Relaxed point defects in CaNb2O4 (Pbcn)

Each is one defect in a periodic cell, named by the atoms that it adds and removes. Nearby atoms may have rearranged, and its site needn't be the most stable one. Unless it was free, the lattice is the bulk crystal's, which may come from another functional.

O in place of one Nb atom (Ca16Nb31O65, charge -1), loosely relaxed in r2SCAN:
112
Lattice="0 -11.687 0 0 -5.8435 10.1815 -11.8403 0 0" pbc="T T T"
O -4.327 -9.417 0.342
O -1.675 -9.445 0.347
O -4.221 -6.499 0.332
O -4.327 -3.595 0.346
O -1.665 -3.58 0.339
O -4.261 -0.673 0.343
O -1.581 -6.496 0.355
O -1.603 -0.662 0.353
Nb -8.874 -9.426 0.495
Nb -8.899 -6.584 0.491
Nb -8.862 -3.71 0.492
Nb -8.888 -0.836 0.514
Ca -5.864 -1.972 1.204
Ca -11.818 -10.608 1.301
Ca -5.885 -7.635 1.305
Ca -0.013 -4.753 1.289
O -7.35 -9.241 1.802
O -10.238 -9.274 1.922
Nb -2.961 -12.383 2.045
Nb -2.984 -9.456 2.041
Nb -2.933 -6.535 2.039
Nb -2.954 -3.614 2.047
O -10.208 -12.542 2.112
O -7.555 -12.53 2.135
O -7.623 -6.565 2.198
O -10.243 -6.543 2.182
O -10.131 -3.668 2.199
O -7.522 -3.673 2.195
O -4.258 -10.931 2.883
O -1.616 -10.945 2.901
O -4.268 -7.979 2.877
O -1.68 -8.027 2.882
O -4.232 -5.092 2.886
O -1.582 -5.106 2.91
O -4.33 -2.195 2.909
O -1.664 -2.159 2.891
Nb -8.837 -8.137 2.978
Nb -8.861 -2.23 2.978
Nb -8.892 -5.159 3.051
Ca -6.56 -10.738 3.273
O -8.651 -9.983 3.657
Ca -11.774 -12.672 3.828
Ca -11.804 -6.995 3.82
Ca -5.924 -4.026 3.88
Nb -2.951 -13.829 4.585
Nb -2.977 -10.893 4.581
Nb -2.981 -7.986 4.579
Nb -2.943 -5.067 4.59
O -7.535 -13.951 4.705
O -10.116 -13.905 4.676
O -10.151 -8.145 4.735
O -10.251 -5.2 4.73
O -7.616 -5.183 4.749
O -7.538 -8.053 4.75
O -10.317 -11.198 5.021
O -7.364 -11.297 5.243
O -4.22 -12.357 5.421
O -1.6 -12.328 5.433
O -4.3 -9.422 5.439
O -1.691 -9.419 5.418
O -4.251 -6.502 5.429
O -1.59 -6.509 5.442
O -4.316 -3.57 5.442
O -1.667 -3.59 5.44
Nb -8.814 -9.651 5.57
Nb -8.896 -6.657 5.574
Nb -8.881 -3.697 5.574
Nb -8.902 -12.428 5.711
Ca -5.894 -7.828 6.205
Ca -5.942 -13.338 6.322
Ca -0.028 -4.802 6.335
Ca -0.038 -10.512 6.399
Nb -2.971 -15.309 7.133
Nb -2.941 -12.391 7.126
Nb -2.976 -9.464 7.123
Nb -2.967 -6.546 7.132
O -10.175 -15.385 7.276
O -7.546 -15.359 7.274
O -10.133 -9.505 7.302
O -7.527 -9.502 7.3
O -10.249 -6.591 7.277
O -7.591 -6.607 7.265
O -7.656 -12.484 7.423
O -10.236 -12.45 7.364
O -4.332 -13.873 7.974
O -1.676 -13.875 7.976
O -4.24 -10.963 7.97
O -1.595 -10.959 8
O -4.339 -8.046 7.986
O -1.68 -8.025 7.973
O -4.246 -5.094 7.984
O -1.598 -5.125 7.995
Nb -8.905 -13.94 8.137
Nb -8.861 -8.067 8.113
Nb -8.889 -5.168 8.143
Nb -8.9 -10.979 8.182
Ca -5.946 -15.68 8.92
Ca -0.018 -12.753 8.927
Ca -5.917 -9.863 8.874
Ca -11.837 -6.926 8.936
Nb -2.956 -16.757 9.683
O -7.554 -13.889 9.745
Nb -2.966 -13.837 9.677
Nb -2.94 -10.909 9.677
Nb -2.974 -7.99 9.675
O -10.163 -13.902 9.788
O -10.273 -11.002 9.839
O -10.134 -8.102 9.82
O -7.525 -8.113 9.81
O -10.223 -16.916 9.871
O -7.635 -16.872 9.881
O -7.573 -11.007 9.851

O in place of one Nb atom (Ca16Nb31O65, charge -3, atomic moments summing to 1.7 μB), loosely relaxed in r2SCAN:
112
Lattice="0 -11.687 0 0 -5.8435 10.1815 -11.8403 0 0" pbc="T T T"
O -4.324 -9.411 0.34
O -4.226 -6.496 0.334
O -4.324 -3.592 0.347
O -1.666 -3.579 0.343
O -4.26 -0.673 0.348
O -1.612 -0.659 0.35
O -1.674 -9.447 0.351
O -1.587 -6.489 0.359
Nb -8.877 -9.497 0.475
Nb -8.908 -6.599 0.487
Nb -8.863 -3.695 0.501
Nb -8.884 -0.775 0.532
Ca -5.891 -1.977 1.209
Ca -11.766 -10.625 1.323
Ca -5.907 -7.643 1.31
Ca -11.831 -4.741 1.297
O -7.328 -9.24 1.814
O -10.282 -9.242 1.949
Nb -2.959 -12.376 2.048
Nb -2.981 -9.452 2.041
Nb -2.938 -6.526 2.041
O -10.258 -12.511 2.119
O -7.51 -12.519 2.14
Nb -2.954 -3.607 2.05
O -7.629 -6.568 2.19
O -10.255 -6.53 2.17
O -10.14 -3.653 2.203
O -7.501 -3.666 2.195
O -4.252 -10.922 2.89
O -1.617 -10.936 2.897
O -4.265 -7.973 2.878
O -1.683 -8.017 2.88
O -4.238 -5.079 2.893
O -1.588 -5.099 2.908
O -4.321 -2.186 2.913
O -1.66 -2.151 2.892
Nb -8.842 -8.16 2.956
Nb -8.894 -5.151 3.042
Nb -8.858 -2.185 3.022
Ca -6.604 -10.773 3.257
O -8.658 -10.002 3.654
Ca -11.724 -12.666 3.836
Ca -11.777 -7.022 3.806
Ca -5.952 -4.004 3.898
Nb -2.939 -13.823 4.587
Nb -2.962 -10.884 4.58
Nb -2.975 -7.98 4.581
Nb -2.945 -5.062 4.591
O -10.155 -13.967 4.718
O -7.507 -13.993 4.746
O -10.155 -8.17 4.73
O -7.53 -8.076 4.743
O -10.262 -5.227 4.72
O -7.61 -5.21 4.741
O -10.343 -11.19 5.014
O -7.309 -11.291 5.267
O -4.196 -12.344 5.416
O -1.593 -12.321 5.436
O -4.284 -9.417 5.445
O -1.677 -9.412 5.424
O -4.253 -6.504 5.433
O -1.589 -6.504 5.438
O -4.302 -3.564 5.44
O -1.662 -3.591 5.444
Nb -8.809 -9.688 5.564
Nb -8.897 -6.684 5.561
Nb -8.884 -3.727 5.577
Nb -8.902 -12.486 5.658
Ca -5.909 -7.85 6.202
Ca -5.97 -13.227 6.297
Ca -0.015 -4.82 6.326
Ca -0.019 -10.537 6.406
Nb -2.969 -15.299 7.134
Nb -2.935 -12.38 7.129
Nb -2.967 -9.456 7.128
Nb -2.968 -6.538 7.135
O -7.588 -6.629 7.249
O -10.188 -15.401 7.272
O -7.548 -15.371 7.267
O -10.136 -9.516 7.302
O -7.523 -9.514 7.305
O -10.261 -6.612 7.261
O -7.664 -12.489 7.427
O -10.268 -12.448 7.355
O -4.326 -13.856 7.965
O -1.673 -13.865 7.981
O -4.242 -10.951 7.97
O -1.596 -10.951 8.01
O -4.333 -8.041 7.984
O -1.677 -8.009 7.981
O -4.249 -5.08 7.985
O -1.603 -5.115 7.993
Nb -8.918 -13.944 8.138
Nb -8.863 -8.078 8.123
Nb -8.891 -5.182 8.118
Nb -8.909 -10.993 8.177
Ca -5.967 -15.627 8.903
Ca -11.837 -12.752 8.941
Ca -5.945 -9.86 8.891
Ca -11.807 -6.915 8.955
Nb -2.96 -16.75 9.685
O -7.545 -13.898 9.745
Nb -2.964 -13.83 9.679
Nb -2.944 -10.904 9.68
Nb -2.975 -7.984 9.677
O -10.255 -16.899 9.812
O -7.605 -16.865 9.816
O -10.181 -13.918 9.795
O -10.284 -11.004 9.839
O -10.148 -8.102 9.83
O -7.501 -8.124 9.805
O -7.581 -11.015 9.851

O in place of one Nb atom (Ca16Nb31O65, charge -5), loosely relaxed in r2SCAN:
112
Lattice="0 -11.687 0 0 -5.8435 10.1815 -11.8403 0 0" pbc="T T T"
O -4.318 -9.419 0.343
O -4.228 -6.506 0.337
O -4.322 -3.602 0.347
O -1.67 -3.59 0.347
O -1.674 -9.464 0.359
O -1.593 -6.496 0.366
O -4.259 -0.684 0.354
O -1.62 -0.671 0.352
Nb -8.883 -9.533 0.456
Nb -8.914 -6.597 0.481
Nb -8.868 -3.665 0.507
Nb -8.889 -0.719 0.539
Ca -5.922 -1.989 1.206
Ca -5.928 -7.643 1.315
Ca -11.811 -4.734 1.302
Ca -11.69 -10.668 1.369
O -7.309 -9.226 1.827
Nb -2.978 -9.461 2.044
O -10.327 -9.193 1.978
Nb -2.942 -6.533 2.045
O -10.31 -12.469 2.128
O -7.477 -12.505 2.132
Nb -2.96 -12.382 2.052
Nb -2.956 -3.615 2.053
O -7.63 -6.555 2.18
O -10.27 -6.502 2.158
O -7.471 -3.665 2.183
O -10.155 -3.636 2.204
O -4.25 -10.929 2.898
O -1.623 -10.943 2.898
Nb -8.847 -8.161 2.936
O -4.262 -7.981 2.882
O -1.687 -8.021 2.884
O -4.242 -5.084 2.899
O -1.591 -5.106 2.908
O -4.318 -2.193 2.917
O -1.66 -2.158 2.895
Nb -8.893 -5.133 3.031
Nb -8.852 -2.149 3.049
Ca -6.651 -10.796 3.239
O -8.669 -9.995 3.651
Ca -11.757 -7.044 3.785
Ca -11.684 -12.668 3.852
Ca -5.969 -3.976 3.898
Nb -2.933 -13.832 4.588
Nb -2.957 -10.89 4.583
Nb -2.971 -7.989 4.586
Nb -2.946 -5.071 4.594
O -10.176 -14.009 4.74
O -10.156 -8.168 4.728
O -7.523 -8.075 4.738
O -10.267 -5.232 4.711
O -7.599 -5.216 4.731
O -7.478 -14.011 4.751
O -10.369 -11.165 5
O -7.268 -11.262 5.28
O -4.184 -12.353 5.418
O -1.594 -12.331 5.441
O -1.67 -9.422 5.431
O -4.254 -6.518 5.44
O -1.588 -6.512 5.437
O -4.292 -3.575 5.441
O -1.658 -3.605 5.447
O -4.275 -9.425 5.453
Nb -8.898 -12.518 5.618
Nb -8.809 -9.702 5.558
Nb -8.893 -6.685 5.552
Nb -8.877 -3.731 5.575
Ca -5.928 -7.872 6.207
Ca -5.997 -13.172 6.285
Ca -11.829 -4.829 6.325
Ca -11.839 -10.566 6.422
Nb -2.966 -15.306 7.137
Nb -2.932 -12.389 7.134
Nb -2.96 -9.462 7.133
Nb -2.967 -6.544 7.14
O -10.271 -6.611 7.243
O -7.581 -6.629 7.238
O -10.193 -15.391 7.265
O -7.535 -15.359 7.261
O -10.143 -9.507 7.299
O -7.518 -9.509 7.305
O -7.649 -12.47 7.44
O -10.312 -12.427 7.354
O -4.318 -13.86 7.965
O -1.669 -13.871 7.986
O -4.242 -10.956 7.972
O -1.6 -10.957 8.019
O -4.328 -8.047 7.986
O -1.673 -8.011 7.989
O -4.25 -5.082 7.991
O -1.605 -5.12 7.992
Nb -8.921 -13.924 8.139
Nb -8.864 -8.073 8.127
Nb -8.891 -5.176 8.107
Nb -8.918 -10.99 8.168
Ca -5.985 -15.592 8.899
Ca -5.967 -9.871 8.895
Ca -11.827 -12.75 8.953
Ca -11.787 -6.891 8.963
Nb -2.959 -16.758 9.69
O -7.517 -13.883 9.74
Nb -2.96 -13.839 9.684
Nb -2.947 -10.913 9.684
Nb -2.974 -7.991 9.681
O -10.288 -16.881 9.757
O -7.587 -16.859 9.778
O -10.199 -13.911 9.796
O -10.296 -10.994 9.836
O -10.172 -8.097 9.825
O -7.472 -8.132 9.784
O -7.593 -11.005 9.85

O in place of one Nb atom (Ca16Nb31O65, charge -7), loosely relaxed in r2SCAN:
112
Lattice="0 -11.687 0 0 -5.8435 10.1815 -11.8403 0 0" pbc="T T T"
Nb -8.561 -9.54 0.443
O -4.142 -9.456 0.369
O -1.583 -9.503 0.424
O -4.19 -6.56 0.357
O -1.553 -6.501 0.41
O -4.332 -3.64 0.363
O -1.682 -3.61 0.384
O -4.232 -0.688 0.38
O -1.616 -0.741 0.402
Nb -8.913 -6.633 0.515
Nb -8.86 -3.673 0.487
Nb -8.822 -0.769 0.461
O -6.629 -9.503 1.24
Ca -5.894 -2.009 1.169
Ca -11.795 -4.709 1.316
Ca -5.956 -7.511 1.39
Ca -11.307 -10.455 1.629
O -10.253 -12.491 2.088
O -7.437 -12.525 2.075
Nb -2.953 -12.41 2.09
Nb -2.939 -9.498 2.092
Nb -2.954 -6.56 2.084
Nb -2.976 -3.647 2.084
O -7.716 -6.603 2.249
O -10.339 -6.287 2.181
O -7.422 -3.653 2.151
O -10.153 -3.565 2.192
O -8.955 -10.047 2.414
O -11.105 -8.616 2.519
O -4.252 -10.961 2.922
O -4.283 -8.017 2.908
O -4.277 -5.116 2.924
O -1.616 -5.124 2.947
O -4.335 -2.22 2.939
O -1.674 -2.204 2.939
O -1.614 -10.99 2.952
Ca -6.738 -10.689 3.016
Nb -9.231 -8.097 2.975
O -1.775 -8.024 2.968
Nb -8.892 -5.064 3.034
Nb -8.819 -2.122 3.025
Ca -11.702 -12.691 3.778
Ca -0.013 -6.989 3.757
Ca -5.968 -3.92 3.869
Nb -2.958 -13.865 4.633
Nb -2.992 -10.938 4.628
O -7.663 -8.126 4.605
Nb -3.016 -8.022 4.639
Nb -2.981 -5.102 4.637
O -10.157 -13.94 4.727
O -7.433 -13.906 4.729
O -7.574 -5.159 4.722
O -10.252 -5.095 4.728
O -10.394 -11.037 4.804
O -10.303 -8.002 4.929
O -7.608 -10.931 4.952
Nb -8.912 -12.4 5.536
O -4.246 -12.422 5.499
O -1.603 -12.368 5.463
Nb -8.978 -9.529 5.547
O -4.308 -9.468 5.505
O -1.704 -9.464 5.471
O -4.295 -6.548 5.492
O -1.639 -6.536 5.483
O -4.32 -3.602 5.503
O -1.667 -3.645 5.474
Nb -8.923 -6.601 5.553
Nb -8.84 -3.652 5.571
Ca -6.029 -7.94 6.113
Ca 0 -10.641 6.394
Ca -11.785 -4.832 6.351
Ca -5.967 -13.553 6.46
Nb -2.934 -15.338 7.188
Nb -2.924 -12.422 7.175
Nb -2.966 -9.489 7.175
O -7.573 -6.634 7.196
Nb -2.982 -6.571 7.184
O -10.151 -15.336 7.268
O -7.449 -15.304 7.253
O -10.331 -12.402 7.298
O -7.599 -12.364 7.28
O -10.22 -9.485 7.319
O -7.533 -9.479 7.256
O -10.283 -6.522 7.289
O -1.61 -13.889 8.006
O -4.23 -10.993 8.021
O -1.59 -10.977 8.038
O -4.344 -8.074 8.015
O -1.671 -8.023 8.027
O -1.564 -5.16 8.014
Nb -8.862 -13.868 8.096
O -4.259 -13.905 8.055
Nb -8.926 -10.97 8.124
Nb -8.882 -8.059 8.103
Nb -8.838 -5.143 8.091
O -4.21 -5.083 8.069
Ca -5.98 -9.877 8.851
Ca -11.74 -12.815 9.017
Ca -11.774 -6.804 9.048
Ca -5.919 -15.597 9.183
O -7.49 -17.025 9.649
O -7.435 -13.776 9.636
Nb -2.878 -16.787 9.737
Nb -2.867 -13.871 9.733
Nb -2.931 -10.941 9.715
O -7.457 -8.155 9.748
Nb -2.975 -8.019 9.709
O -10.177 -16.841 9.841
O -10.101 -14.006 9.842
O -10.295 -11.017 9.823
O -7.59 -11.011 9.837
O -10.175 -8.098 9.809

O in place of one Nb atom (Ca16Nb31O65, charge -2, atomic moments summing to 0.8 μB), loosely relaxed in r2SCAN:
112
Lattice="0 -11.687 0 0 -5.8435 10.1815 -11.8403 0 0" pbc="T T T"
O -4.328 -9.411 0.34
O -1.677 -9.441 0.347
O -4.227 -6.493 0.333
O -4.328 -3.589 0.347
O -1.666 -3.577 0.342
O -4.262 -0.671 0.347
O -1.585 -6.489 0.357
O -1.608 -0.657 0.351
Nb -8.877 -9.472 0.484
Nb -8.904 -6.597 0.489
Nb -8.862 -3.705 0.498
Nb -8.883 -0.814 0.525
Ca -5.879 -1.974 1.21
Ca -11.796 -10.602 1.306
Ca -5.896 -7.641 1.309
Ca -0.003 -4.747 1.294
O -7.34 -9.24 1.809
O -10.264 -9.251 1.936
Nb -2.959 -12.376 2.046
Nb -2.984 -9.451 2.04
Nb -2.937 -6.526 2.04
Nb -2.955 -3.607 2.049
O -10.204 -12.524 2.121
O -7.55 -12.521 2.14
O -7.626 -6.57 2.193
O -10.249 -6.537 2.176
O -10.135 -3.666 2.204
O -7.508 -3.673 2.198
O -4.255 -10.924 2.888
O -1.613 -10.936 2.895
O -4.267 -7.972 2.878
O -1.682 -8.018 2.878
O -4.236 -5.08 2.891
O -1.586 -5.099 2.908
O -4.325 -2.185 2.912
O -1.659 -2.151 2.891
Nb -8.839 -8.153 2.966
Nb -8.892 -5.16 3.048
Nb -8.857 -2.209 3
Ca -6.586 -10.76 3.263
O -8.655 -10.002 3.653
Ca -11.743 -12.667 3.833
Ca -11.788 -7.017 3.812
Ca -5.939 -4.011 3.899
Nb -2.941 -13.823 4.585
Nb -2.965 -10.883 4.578
Nb -2.976 -7.979 4.579
Nb -2.944 -5.061 4.59
O -7.518 -13.976 4.74
O -10.142 -13.94 4.705
O -10.151 -8.164 4.731
O -7.534 -8.071 4.747
O -10.257 -5.221 4.723
O -7.614 -5.203 4.746
O -10.329 -11.195 5.022
O -7.329 -11.298 5.26
O -4.2 -12.343 5.415
O -1.591 -12.321 5.433
O -4.288 -9.417 5.442
O -1.68 -9.41 5.421
O -4.252 -6.5 5.431
O -1.589 -6.503 5.438
O -4.305 -3.563 5.441
O -1.663 -3.588 5.442
Nb -8.81 -9.677 5.566
Nb -8.896 -6.676 5.568
Nb -8.885 -3.717 5.576
Nb -8.902 -12.468 5.678
Ca -5.9 -7.84 6.201
Ca -5.957 -13.247 6.302
Ca -0.024 -4.817 6.326
Ca -0.029 -10.53 6.404
Nb -2.97 -15.299 7.133
Nb -2.935 -12.382 7.127
Nb -2.969 -9.456 7.125
Nb -2.968 -6.538 7.134
O -10.184 -15.403 7.274
O -7.554 -15.374 7.271
O -10.134 -9.516 7.301
O -7.525 -9.513 7.303
O -10.255 -6.608 7.269
O -7.591 -6.624 7.257
O -10.251 -12.455 7.356
O -7.669 -12.495 7.423
O -4.33 -13.859 7.966
O -1.674 -13.865 7.98
O -4.241 -10.953 7.968
O -1.595 -10.952 8.007
O -4.336 -8.041 7.984
O -1.679 -8.012 7.979
O -4.248 -5.083 7.983
O -1.602 -5.116 7.994
Nb -8.917 -13.95 8.137
Nb -8.863 -8.078 8.116
Nb -8.891 -5.18 8.133
Nb -8.906 -10.99 8.179
Ca -5.958 -15.645 8.903
Ca -0.005 -12.754 8.938
Ca -5.933 -9.859 8.885
Ca -11.82 -6.918 8.948
Nb -2.96 -16.751 9.683
O -7.558 -13.902 9.745
Nb -2.968 -13.829 9.677
Nb -2.944 -10.903 9.679
Nb -2.975 -7.984 9.676
O -10.241 -16.906 9.844
O -7.616 -16.865 9.845
O -10.171 -13.918 9.793
O -10.278 -11.007 9.84
O -7.578 -11.016 9.85
O -10.143 -8.107 9.822
O -7.51 -8.122 9.806

O in place of one Nb atom (Ca16Nb31O65, charge -4, atomic moments summing to 0.8 μB), loosely relaxed in r2SCAN:
112
Lattice="0 -11.687 0 0 -5.8435 10.1815 -11.8403 0 0" pbc="T T T"
O -4.321 -9.411 0.34
O -4.227 -6.497 0.335
O -4.324 -3.591 0.348
O -1.667 -3.58 0.345
O -1.615 -0.66 0.35
O -1.673 -9.451 0.353
O -1.589 -6.489 0.36
O -4.261 -0.675 0.351
Nb -8.879 -9.53 0.465
Nb -8.91 -6.604 0.486
Nb -8.866 -3.68 0.507
Nb -8.884 -0.753 0.537
Ca -5.909 -1.977 1.211
Ca -11.738 -10.632 1.333
Ca -5.919 -7.644 1.312
Ca -11.821 -4.739 1.297
O -7.318 -9.232 1.827
Nb -2.959 -12.376 2.048
Nb -2.98 -9.452 2.042
O -10.307 -9.22 1.962
Nb -2.94 -6.526 2.043
O -10.251 -12.489 2.132
O -7.512 -12.509 2.142
Nb -2.954 -3.606 2.052
O -7.63 -6.565 2.187
O -10.263 -6.52 2.164
O -10.149 -3.651 2.207
O -7.486 -3.67 2.193
O -4.251 -10.923 2.892
O -1.619 -10.935 2.895
Nb -8.848 -8.166 2.944
O -4.264 -7.972 2.879
O -1.684 -8.015 2.882
O -4.239 -5.077 2.895
O -1.589 -5.098 2.908
O -4.319 -2.184 2.914
O -1.658 -2.149 2.894
Nb -8.894 -5.147 3.038
Nb -8.854 -2.168 3.036
Ca -6.634 -10.787 3.249
O -8.673 -10.006 3.651
Ca -11.697 -12.663 3.844
Ca -11.766 -7.028 3.799
Ca -5.964 -3.995 3.9
Nb -2.935 -13.823 4.587
Nb -2.96 -10.883 4.58
Nb -2.974 -7.98 4.583
Nb -2.946 -5.062 4.592
O -10.168 -13.991 4.735
O -10.159 -8.174 4.73
O -7.531 -8.083 4.739
O -10.267 -5.235 4.716
O -7.607 -5.221 4.737
O -7.489 -14.009 4.755
O -10.357 -11.18 5.015
O -7.288 -11.271 5.275
O -4.19 -12.345 5.416
O -1.593 -12.322 5.436
O -4.279 -9.417 5.448
O -1.675 -9.412 5.426
O -4.256 -6.507 5.435
O -1.589 -6.504 5.437
O -4.298 -3.564 5.44
O -1.66 -3.594 5.445
Nb -8.896 -12.509 5.633
Nb -8.81 -9.702 5.562
Nb -8.897 -6.691 5.556
Nb -8.881 -3.734 5.577
Ca -5.921 -7.862 6.201
Ca -5.98 -13.207 6.29
Ca -0.003 -4.821 6.326
Ca -0.012 -10.544 6.412
Nb -2.968 -15.298 7.134
Nb -2.933 -12.38 7.13
Nb -2.964 -9.455 7.13
Nb -2.969 -6.537 7.136
O -7.586 -6.636 7.242
O -10.189 -15.4 7.27
O -7.541 -15.37 7.264
O -10.138 -9.517 7.303
O -7.521 -9.515 7.307
O -10.266 -6.617 7.252
O -7.656 -12.488 7.429
O -10.281 -12.448 7.353
O -4.322 -13.853 7.964
O -1.67 -13.863 7.983
O -4.242 -10.948 7.972
O -1.599 -10.95 8.013
O -4.332 -8.04 7.984
O -1.676 -8.005 7.984
O -4.25 -5.077 7.987
O -1.605 -5.112 7.991
Nb -8.917 -13.94 8.14
Nb -8.864 -8.08 8.126
Nb -8.89 -5.183 8.111
Nb -8.911 -10.997 8.171
Ca -5.977 -15.612 8.902
Ca -11.825 -12.753 8.946
Ca -5.958 -9.863 8.896
Ca -11.794 -6.905 8.959
Nb -2.96 -16.75 9.686
O -7.535 -13.9 9.746
Nb -2.962 -13.83 9.68
Nb -2.945 -10.903 9.682
Nb -2.975 -7.984 9.679
O -10.271 -16.891 9.785
O -7.591 -16.867 9.791
O -10.185 -13.923 9.795
O -10.287 -11.003 9.838
O -10.164 -8.105 9.826
O -7.485 -8.128 9.795
O -7.587 -11.013 9.853

O in place of one Nb atom (Ca16Nb31O65, charge -6, atomic moments summing to 0.9 μB), loosely relaxed in r2SCAN:
112
Lattice="0 -11.687 0 0 -5.8435 10.1815 -11.8403 0 0" pbc="T T T"
O -4.136 -9.456 0.367
O -1.575 -9.504 0.424
O -4.18 -6.559 0.353
O -1.55 -6.501 0.406
O -4.332 -3.64 0.363
O -1.681 -3.61 0.381
O -4.23 -0.685 0.382
O -1.615 -0.739 0.398
Nb -8.567 -9.54 0.459
Nb -8.908 -6.623 0.486
Nb -8.855 -3.671 0.484
Nb -8.822 -0.757 0.474
Ca -5.894 -1.994 1.18
O -6.647 -9.478 1.259
Ca -11.802 -4.709 1.311
Ca -5.941 -7.483 1.378
Ca -11.372 -10.441 1.589
O -10.251 -12.464 2.098
O -7.442 -12.503 2.093
Nb -2.949 -12.412 2.088
Nb -2.936 -9.494 2.091
Nb -2.948 -6.558 2.083
Nb -2.975 -3.642 2.083
O -7.737 -6.631 2.244
O -10.317 -6.318 2.161
O -7.438 -3.657 2.155
O -10.142 -3.576 2.186
O -8.903 -9.996 2.459
O -11.099 -8.626 2.55
O -4.245 -10.96 2.918
O -1.605 -10.988 2.946
O -4.283 -8.014 2.9
O -4.277 -5.117 2.918
O -1.611 -5.123 2.944
O -4.336 -2.219 2.937
O -1.668 -2.204 2.938
Ca -6.676 -10.67 3.043
Nb -9.25 -8.085 2.978
O -1.771 -8.02 2.968
Nb -8.894 -5.075 3.03
Nb -8.823 -2.118 3.018
Ca -11.717 -12.684 3.78
Ca -0.028 -6.971 3.776
Ca -5.965 -3.927 3.872
Nb -2.957 -13.865 4.629
Nb -2.989 -10.936 4.623
O -7.691 -8.169 4.617
Nb -3.017 -8.02 4.631
Nb -2.982 -5.101 4.635
O -10.161 -13.942 4.719
O -7.443 -13.915 4.727
O -7.584 -5.177 4.713
O -10.258 -5.116 4.718
O -10.356 -11.026 4.838
O -10.3 -8.035 4.926
O -7.614 -10.946 4.96
Nb -8.91 -12.419 5.545
O -4.244 -12.421 5.493
O -1.601 -12.366 5.46
O -4.311 -9.469 5.493
O -1.708 -9.46 5.47
O -4.297 -6.545 5.488
O -1.639 -6.535 5.481
O -4.321 -3.6 5.499
O -1.67 -3.644 5.471
Nb -8.97 -9.567 5.581
Nb -8.93 -6.616 5.556
Nb -8.844 -3.663 5.567
Ca -6.018 -7.93 6.113
Ca -0.014 -10.633 6.401
Ca -11.793 -4.824 6.351
Ca -5.959 -13.555 6.453
Nb -2.936 -15.338 7.185
Nb -2.924 -12.419 7.173
Nb -2.971 -9.487 7.173
O -7.577 -6.637 7.192
Nb -2.985 -6.567 7.181
O -10.151 -15.342 7.266
O -7.454 -15.311 7.253
O -10.324 -12.408 7.301
O -7.602 -12.379 7.283
O -10.209 -9.492 7.327
O -7.54 -9.484 7.26
O -10.28 -6.531 7.288
O -1.612 -13.889 8
O -4.232 -10.993 8.02
O -1.591 -10.975 8.036
O -4.353 -8.071 8.009
O -1.676 -8.021 8.024
O -1.563 -5.16 8.009
Nb -8.867 -13.878 8.091
O -4.261 -13.906 8.052
Nb -8.919 -10.976 8.132
Nb -8.88 -8.057 8.109
Nb -8.842 -5.144 8.087
O -4.214 -5.08 8.069
Ca -5.967 -9.86 8.854
Ca -11.749 -12.818 9.011
Ca -11.781 -6.814 9.038
Ca -5.913 -15.594 9.175
O -7.501 -17.008 9.65
O -7.454 -13.787 9.64
Nb -2.876 -16.786 9.731
Nb -2.864 -13.872 9.727
Nb -2.929 -10.94 9.71
Nb -2.979 -8.02 9.707
O -10.173 -16.834 9.843
O -10.1 -14.007 9.837
O -10.29 -11.015 9.82
O -7.579 -11.012 9.837
O -10.166 -8.093 9.812
O -7.463 -8.147 9.756
